Relaxed structures: P6/mmm LaZn5(10-10) on Fm-3m Co2MnAl(110)

3 cells of LaZn5(10-10) on 3 of Co2MnAl(110), with [1-213] along [1-1-2]; the film is strained by +4.4% and −4.6% in the plane and +0.7% along its normal. The learned potential PET-MAD placed the film on the substrate, for up to three pairs of terminations. DFT then relaxed up to 6 Å on each side of the interface, with the rest of the substrate held and the rest of the film rigid, and the same atoms of each slab alone.

The interface (18 Al, 36 Co, 9 La, 18 Mn and 45 Zn atoms), relaxed in r2SCAN+rVV10:
126
Lattice="3.992 5.6456 0 -7.984 5.6456 0 0 0 38.4" pbc="T T F"
Co 0 1.411 7.208
Mn -1.996 2.823 7.208
Mn 1.996 2.823 7.208
Co -3.992 4.234 7.208
Co 0 4.234 7.208
Al -5.988 5.646 7.208
Al -1.996 5.646 7.208
Al 1.996 5.646 7.208
Co -3.992 7.057 7.208
Co 0 7.057 7.208
Mn -1.996 8.468 7.208
Co -3.992 9.88 7.208
Mn 0 0 9.204
Co -1.996 1.411 9.204
Al -3.992 2.823 9.204
Al 0 2.823 9.204
Co -5.988 4.234 9.204
Co -1.996 4.234 9.204
Co 1.996 4.234 9.204
Mn -3.992 5.646 9.204
Mn 0 5.646 9.204
Co -5.988 7.057 9.204
Co -1.996 7.057 9.204
Al -3.992 8.468 9.204
Co 0 1.411 11.2
Mn -1.996 2.823 11.2
Mn 1.996 2.823 11.2
Co -3.992 4.234 11.2
Co 0 4.234 11.2
Al -5.988 5.646 11.2
Al -1.996 5.646 11.2
Al 1.996 5.646 11.2
Co -3.992 7.057 11.2
Co 0 7.057 11.2
Mn -1.996 8.468 11.2
Co -3.992 9.88 11.2
Mn 0.005 0.009 13.188
Al 0.004 2.819 13.199
Co -5.984 4.243 13.208
Co -1.994 4.236 13.198
Co 2.003 4.236 13.202
Mn -3.988 5.642 13.177
Mn 0.005 5.638 13.19
Co -5.982 7.044 13.202
Co -1.994 7.051 13.197
Co 1.999 7.053 13.207
Al -3.986 8.473 13.185
Al 0.003 8.463 13.19
Co 0.008 1.402 15.212
Mn -1.982 2.824 15.2
Co 0.01 4.235 15.201
Co -3.978 4.252 15.163
Al -5.983 5.643 15.249
Al 2.009 5.642 15.215
Al -1.979 5.664 15.199
Co -3.987 7.034 15.158
Co 0.019 7.033 15.182
Mn -5.984 8.452 15.182
Mn -1.976 8.468 15.202
Co -3.979 9.911 15.164
Al -3.954 8.497 17.003
Al -3.954 2.809 17.056
Mn -3.994 5.643 17.143
Al -0.003 2.821 17.157
Co 2.02 4.139 17.185
Co -2.008 4.267 17.201
Mn -7.942 5.636 17.237
Mn 0.015 5.626 17.21
Co -1.984 1.425 17.268
Co -5.958 7.135 17.318
Co -1.96 9.799 17.341
Co -1.961 7.128 17.386
Zn 2.021 5.479 19.092
Zn -3.852 7.19 19.124
Zn -1.87 2.952 19.163
Zn -4.149 4.107 19.302
Zn -5.92 5.761 19.338
Zn -2.009 5.57 19.4
Zn 0.155 7.038 19.44
Zn 1.977 2.892 19.484
Zn -3.739 9.735 19.501
Zn -0.056 1.36 19.61
Zn -0.005 4.318 20.282
Zn -1.816 8.149 20.388
Zn 0.541 2.426 21.928
Zn -6.195 4.461 21.875
Zn -0.86 6.184 21.897
La -2.83 3.36 22.043
La 2.492 5.274 22.062
La -4.245 7.112 22.063
Zn -0.188 4.325 23.511
Zn -1.551 8.106 23.45
Zn -6.859 6.205 23.553
Zn -0.863 1.97 24.332
Zn 1.798 2.913 24.336
Zn -4.855 4.795 24.336
Zn -2.194 5.734 24.332
Zn 0.468 6.677 24.336
Zn -3.524 9.498 24.332
Zn -2.862 3.383 25.135
Zn 2.461 5.265 25.135
Zn -4.192 7.147 25.135
Zn -3.53 5.264 26.644
Zn 1.793 7.146 26.644
Zn -4.86 9.027 26.644
La -0.199 4.321 26.657
La -6.852 6.202 26.657
La -1.529 8.084 26.657
Zn -2.861 3.385 28.151
Zn 2.462 5.266 28.151
Zn -4.192 7.148 28.151
Zn -0.918 1.953 29.009
Zn 1.838 2.928 29
Zn -4.816 4.81 29
Zn -2.248 5.717 29.009
Zn 0.507 6.692 29
Zn -3.579 9.48 29.009
Zn -0.206 4.322 29.773
Zn -6.86 6.204 29.773
Zn -1.537 8.086 29.773
Zn 0.457 2.438 31.258
La -2.869 3.377 31.264
La 2.454 5.259 31.264
Zn -0.873 6.201 31.258
La -4.2 7.141 31.264
Zn -2.204 9.965 31.258

The strained slab of P6/mmm LaZn5(10-10) alone (9 La and 45 Zn atoms), relaxed in r2SCAN+rVV10:
54
Lattice="3.992 5.6456 0 -7.984 5.6456 0 0 0 25.6" pbc="T T F"
Zn -2.828 3.335 6.594
Zn 2.495 5.217 6.594
Zn -4.158 7.099 6.594
Zn -0.911 1.899 7.409
Zn 1.91 2.89 7.409
Zn -4.743 4.772 7.409
Zn -2.241 5.663 7.409
Zn 0.58 6.654 7.409
Zn -3.572 9.427 7.409
Zn -0.165 4.277 7.747
Zn -6.818 6.158 7.747
Zn -1.496 8.04 7.747
Zn 0.5 2.395 9.581
Zn -0.831 6.159 9.581
Zn -2.162 9.922 9.581
La -2.826 3.337 9.701
La 2.497 5.218 9.701
La -4.157 7.1 9.701
Zn -0.164 4.278 11.183
Zn -6.817 6.16 11.183
Zn -1.495 8.041 11.183
Zn -0.83 1.925 12.004
Zn 1.831 2.867 12.008
Zn -4.822 4.749 12.008
Zn -2.161 5.688 12.004
Zn 0.501 6.631 12.008
Zn -3.491 9.452 12.004
Zn -2.829 3.337 12.807
Zn 2.494 5.219 12.807
Zn -4.159 7.101 12.807
La -0.166 4.275 14.329
Zn -3.497 5.218 14.316
La -6.819 6.157 14.329
Zn 1.826 7.1 14.316
La -1.496 8.038 14.329
Zn -4.827 8.982 14.316
Zn -2.828 3.339 15.823
Zn 2.495 5.22 15.823
Zn -4.159 7.102 15.823
Zn -0.885 1.907 16.681
Zn 1.871 2.882 16.672
Zn -4.783 4.764 16.672
Zn -2.216 5.671 16.681
Zn 0.54 6.646 16.672
Zn -3.546 9.434 16.681
Zn -0.173 4.276 17.445
Zn -6.827 6.158 17.445
Zn -1.504 8.04 17.445
Zn 0.49 2.392 18.93
La -2.836 3.332 18.936
La 2.487 5.213 18.936
Zn -0.841 6.155 18.93
La -4.167 7.095 18.936
Zn -2.171 9.919 18.93

The interface (18 Al, 36 Co, 9 La, 18 Mn and 45 Zn atoms), relaxed in r2SCAN+rVV10:
126
Lattice="3.992 5.6456 0 -7.984 5.6456 0 0 0 38.4" pbc="T T F"
Co 0 1.411 6.849
Mn -1.996 2.823 6.849
Mn 1.996 2.823 6.849
Co -3.992 4.234 6.849
Co 0 4.234 6.849
Al -5.988 5.646 6.849
Al -1.996 5.646 6.849
Al 1.996 5.646 6.849
Co -3.992 7.057 6.849
Co 0 7.057 6.849
Mn -1.996 8.468 6.849
Co -3.992 9.88 6.849
Mn 0 0 8.845
Co -1.996 1.411 8.845
Al -3.992 2.823 8.845
Al 0 2.823 8.845
Co -5.988 4.234 8.845
Co -1.996 4.234 8.845
Co 1.996 4.234 8.845
Mn -3.992 5.646 8.845
Mn 0 5.646 8.845
Co -5.988 7.057 8.845
Co -1.996 7.057 8.845
Al -3.992 8.468 8.845
Co 0 1.411 10.841
Mn -1.996 2.823 10.841
Mn 1.996 2.823 10.841
Co -3.992 4.234 10.841
Co 0 4.234 10.841
Al -5.988 5.646 10.841
Al -1.996 5.646 10.841
Al 1.996 5.646 10.841
Co -3.992 7.057 10.841
Co 0 7.057 10.841
Mn -1.996 8.468 10.841
Co -3.992 9.88 10.841
Mn 0.005 0.009 12.839
Co -1.994 1.412 12.839
Al 0 2.823 12.838
Co -2.002 4.238 12.847
Co 1.994 4.233 12.839
Mn -3.992 5.645 12.807
Mn -0.005 5.637 12.84
Co -5.982 7.054 12.847
Al -3.99 8.485 12.822
Al -0.003 8.451 12.822
Co -5.983 4.239 12.857
Co -2.001 7.053 12.858
Mn -1.999 2.841 14.847
Co -3.994 4.234 14.781
Al 1.996 5.645 14.793
Co 0 7.038 14.842
Co -3.99 7.055 14.779
Mn -5.985 8.452 14.849
Co -3.993 9.9 14.837
Co -0.006 1.438 14.859
Co 0.006 4.208 14.858
Al -1.972 5.636 14.865
Al -6.012 5.654 14.866
Mn -1.996 8.469 14.871
Mn -3.993 5.644 16.62
Al -3.926 8.441 16.712
Al -0.067 8.497 16.722
Mn 0.02 0.046 16.837
Co 2.045 4.243 16.797
Mn -0.022 5.599 16.838
Co 1.948 7.053 16.79
Al 0.005 2.822 16.916
Co -2.046 4.186 16.969
Co -5.97 4.271 17.044
Co -2.019 7.021 17.036
Co -5.933 7.1 16.968
Zn -0.787 4.647 19.125
Zn -7.146 6.591 19.125
Zn -1.976 8.455 19.05
La -2.476 1.848 19.173
La 2.515 3.746 19.188
La -3.965 5.626 19.292
Zn -1.24 6.621 20.689
Zn -2.704 10.276 20.696
Zn 0.016 2.796 20.819
Zn 0.665 5.166 21.544
Zn 3.366 6.076 21.543
Zn -4.633 3.289 21.562
Zn -1.97 4.258 21.59
Zn -5.97 6.994 21.591
Zn -3.306 7.96 21.563
Zn -2.617 1.87 22.342
Zn -3.971 5.624 22.446
Zn -5.324 9.377 22.353
La 0.02 2.8 23.948
Zn -3.294 3.735 23.933
Zn 2.016 5.626 23.925
La -1.297 6.577 23.923
Zn -4.647 7.512 23.933
La -2.651 10.315 23.925
Zn -3.971 5.625 25.483
Zn 1.351 7.507 25.483
Zn -5.302 9.389 25.483
Zn -1.975 4.212 26.286
Zn 0.687 5.151 26.282
Zn 3.348 6.094 26.286
Zn -5.967 7.033 26.282
Zn -3.305 7.976 26.286
Zn -0.644 8.915 26.282
Zn 0.02 2.8 27.06
Zn -1.311 6.563 27.06
Zn -2.642 10.327 27.06
Zn -0.649 4.679 28.639
La -3.97 5.62 28.564
Zn -7.302 6.561 28.639
La 1.353 7.502 28.564
Zn -1.979 8.443 28.639
La -5.301 9.383 28.564
Zn 0.021 2.797 30.404
Zn -1.31 6.56 30.404
Zn -2.64 10.324 30.404
Zn -4.554 3.297 30.795
Zn -2.064 4.177 30.792
Zn 0.769 5.178 30.795
Zn 3.259 6.058 30.792
Zn -5.885 7.06 30.795
Zn -3.395 7.94 30.792
Zn -3.973 5.618 31.624
Zn 1.349 7.5 31.624
Zn -5.304 9.382 31.624

The strained slab of P6/mmm LaZn5(10-10) alone (9 La and 45 Zn atoms), relaxed in r2SCAN+rVV10:
54
Lattice="3.992 5.6456 0 -7.984 5.6456 0 0 0 25.6" pbc="T T F"
Zn -0.633 4.698 6.596
Zn -7.293 6.579 6.596
Zn -1.967 8.461 6.595
La -2.635 1.872 6.697
La -3.967 5.637 6.697
La -5.299 9.401 6.697
Zn 0.025 2.814 8.079
Zn -6.628 4.696 8.076
Zn -1.306 6.578 8.076
Zn -4.575 3.305 8.878
Zn -2.022 4.207 8.878
Zn 0.746 5.187 8.88
Zn 3.301 6.088 8.88
Zn -5.908 7.068 8.878
Zn -3.354 7.97 8.877
Zn -2.631 1.876 9.787
Zn -3.963 5.639 9.787
Zn -5.294 9.402 9.787
La 0.03 2.814 11.229
La -6.623 4.696 11.228
La -1.3 6.578 11.228
Zn -3.299 3.757 11.261
Zn 2.025 5.639 11.261
Zn -4.629 7.52 11.261
Zn -2.632 1.876 12.798
Zn -3.962 5.64 12.798
Zn -5.293 9.403 12.798
Zn -0.635 0.463 13.601
Zn -4.627 3.284 13.598
Zn -1.966 4.227 13.601
Zn 0.696 5.166 13.598
Zn -5.958 7.048 13.598
Zn -3.296 7.991 13.601
Zn 0.029 2.814 14.375
Zn -6.625 4.696 14.375
Zn -1.302 6.578 14.375
La -2.63 1.871 15.879
La -3.961 5.635 15.879
La -5.292 9.398 15.879
Zn -0.64 4.694 15.954
Zn -7.293 6.576 15.954
Zn -1.97 8.458 15.954
Zn 0.03 2.812 17.719
Zn -6.623 4.693 17.719
Zn -1.301 6.575 17.719
Zn -4.545 3.311 18.11
Zn -2.055 4.191 18.107
Zn 0.778 5.193 18.11
Zn 3.268 6.073 18.107
Zn -5.876 7.075 18.11
Zn -3.386 7.955 18.107
Zn -2.634 1.869 18.939
Zn -3.965 5.633 18.939
Zn -5.295 9.397 18.939

The interface (18 Al, 36 Co, 9 La, 18 Mn and 45 Zn atoms), relaxed in r2SCAN+rVV10:
126
Lattice="3.992 5.6456 0 -7.984 5.6456 0 0 0 38.4" pbc="T T F"
Co 0 1.411 7
Mn -1.996 2.823 7
Mn 1.996 2.823 7
Co -3.992 4.234 7
Co 0 4.234 7
Al -5.988 5.646 7
Al -1.996 5.646 7
Al 1.996 5.646 7
Co -3.992 7.057 7
Co 0 7.057 7
Mn -1.996 8.468 7
Co -3.992 9.88 7
Mn 0 0 8.996
Co -1.996 1.411 8.996
Al -3.992 2.823 8.996
Al 0 2.823 8.996
Co -5.988 4.234 8.996
Co -1.996 4.234 8.996
Co 1.996 4.234 8.996
Mn -3.992 5.646 8.996
Mn 0 5.646 8.996
Co -5.988 7.057 8.996
Co -1.996 7.057 8.996
Al -3.992 8.468 8.996
Co 0 1.411 10.992
Mn -1.996 2.823 10.992
Mn 1.996 2.823 10.992
Co -3.992 4.234 10.992
Co 0 4.234 10.992
Al -5.988 5.646 10.992
Al -1.996 5.646 10.992
Al 1.996 5.646 10.992
Co -3.992 7.057 10.992
Co 0 7.057 10.992
Mn -1.996 8.468 10.992
Co -3.992 9.88 10.992
Mn 0.001 0 12.985
Al -3.992 2.831 12.982
Al 0.001 2.814 12.982
Co -5.989 4.249 12.997
Co -1.994 4.234 13.007
Co 1.995 4.243 12.99
Mn -3.992 5.646 12.985
Mn 0 5.645 12.973
Co -5.987 7.043 12.997
Co -1.994 7.048 12.99
Co 1.994 7.057 13.007
Al -3.992 8.469 12.982
Co 0.007 1.395 14.989
Mn -1.996 2.823 15.029
Mn 1.993 2.819 14.966
Co 0.002 4.249 14.963
Co -3.998 4.251 14.988
Al -5.988 5.646 15.043
Al -2.004 5.641 15
Al 2.005 5.65 15
Co -0.002 7.042 14.963
Co -3.999 7.056 14.98
Mn -1.992 8.472 14.966
Co -3.984 9.881 14.98
Al -3.885 2.839 16.862
Al -0.106 2.807 16.863
Mn 0 5.645 16.927
Al -3.992 8.468 16.934
Co 2.023 4.176 17.039
Mn -4.043 5.688 16.971
Co -2.022 7.115 17.038
Mn -3.94 11.249 16.972
Co -1.994 4.308 17.149
Co 1.995 6.983 17.149
Co -6.02 7.264 17.16
Co -1.963 9.673 17.159
Zn 0.509 4.094 18.86
Zn -5.984 5.646 18.857
Zn -0.513 7.196 18.859
La -1.997 2.825 19.931
La 3.282 4.703 19.919
La -3.278 6.587 19.92
Zn 1.309 1.977 19.967
Zn -1.32 9.309 19.969
Zn 0.032 5.658 20.518
Zn -5.983 5.646 21.52
Zn 0.684 3.683 21.659
Zn -0.688 7.609 21.662
Zn -0.02 1.377 22.329
Zn -3.957 4.271 22.327
Zn -5.265 8.004 22.305
Zn -2.714 8.936 22.304
Zn -1.41 5.165 22.456
Zn 1.424 6.131 22.475
Zn -1.985 2.828 23.193
Zn -3.351 6.603 23.182
Zn -4.616 10.338 23.183
Zn -1.321 0.945 24.732
La 0.675 3.764 24.73
Zn -2.652 4.709 24.732
La -5.979 5.646 24.73
La -0.656 7.528 24.73
Zn -3.983 8.473 24.732
Zn -1.987 2.829 26.289
Zn -3.317 6.593 26.289
Zn -4.648 10.356 26.289
Zn -0.003 1.412 27.057
Zn -3.974 4.243 27.058
Zn -1.333 5.175 27.057
Zn 1.349 6.125 27.058
Zn -5.304 8.007 27.058
Zn -2.664 8.939 27.057
Zn 0.67 3.767 27.836
Zn -5.983 5.649 27.836
Zn -0.66 7.531 27.836
Zn 1.332 1.884 29.336
Zn -5.321 3.765 29.336
Zn 0.001 5.647 29.336
La -1.99 2.825 29.442
La -3.32 6.588 29.442
La -4.651 10.352 29.442
Zn 0.67 3.765 31.06
Zn -5.983 5.647 31.06
Zn -0.66 7.529 31.06
Zn -0.108 1.372 31.484
Zn -3.878 4.274 31.479
Zn -1.439 5.135 31.484
Zn 1.444 6.156 31.479
Zn -5.209 8.038 31.479
Zn -2.769 8.899 31.484

The strained slab of P6/mmm LaZn5(10-10) alone (9 La and 45 Zn atoms), relaxed in r2SCAN+rVV10:
54
Lattice="3.992 5.6456 0 -7.984 5.6456 0 0 0 25.92" pbc="T T F"
Zn 0.673 3.765 6.468
Zn -5.974 5.646 6.471
Zn -0.644 7.531 6.463
Zn -6.633 7.532 7.949
La -1.983 2.824 8.001
Zn -5.308 3.763 7.95
Zn 0.017 5.649 7.95
La -3.31 6.59 8.001
La -4.644 10.351 8.001
Zn 0.679 3.766 9.521
Zn -5.973 5.648 9.52
Zn -0.65 7.529 9.522
Zn -0.018 1.403 10.228
Zn -3.941 4.247 10.229
Zn -1.35 5.167 10.229
Zn 1.382 6.129 10.229
Zn -5.272 8.011 10.23
Zn -2.68 8.932 10.23
Zn -1.979 2.826 11.119
Zn -3.31 6.59 11.118
Zn -4.64 10.354 11.119
Zn -1.312 0.946 12.643
La 0.684 3.764 12.641
Zn -2.643 4.709 12.643
La -5.97 5.646 12.641
La -0.647 7.528 12.641
Zn -3.974 8.473 12.643
Zn -1.978 2.829 14.199
Zn -3.308 6.593 14.199
Zn -4.639 10.357 14.199
Zn 0.006 1.412 14.967
Zn -3.965 4.243 14.969
Zn -1.324 5.176 14.967
Zn 1.358 6.125 14.969
Zn -5.295 8.007 14.969
Zn -2.655 8.939 14.967
Zn 0.679 3.767 15.746
Zn -5.974 5.649 15.746
Zn -0.652 7.531 15.746
Zn -5.312 3.766 17.246
Zn 0.01 5.648 17.246
Zn -6.643 7.529 17.246
La -1.981 2.825 17.352
La -3.312 6.589 17.352
La -4.642 10.352 17.352
Zn 0.679 3.765 18.971
Zn -5.974 5.647 18.971
Zn -0.651 7.529 18.971
Zn -0.099 1.372 19.395
Zn -3.869 4.274 19.389
Zn -1.43 5.136 19.395
Zn 1.453 6.156 19.389
Zn -5.2 8.038 19.389
Zn -2.761 8.899 19.395
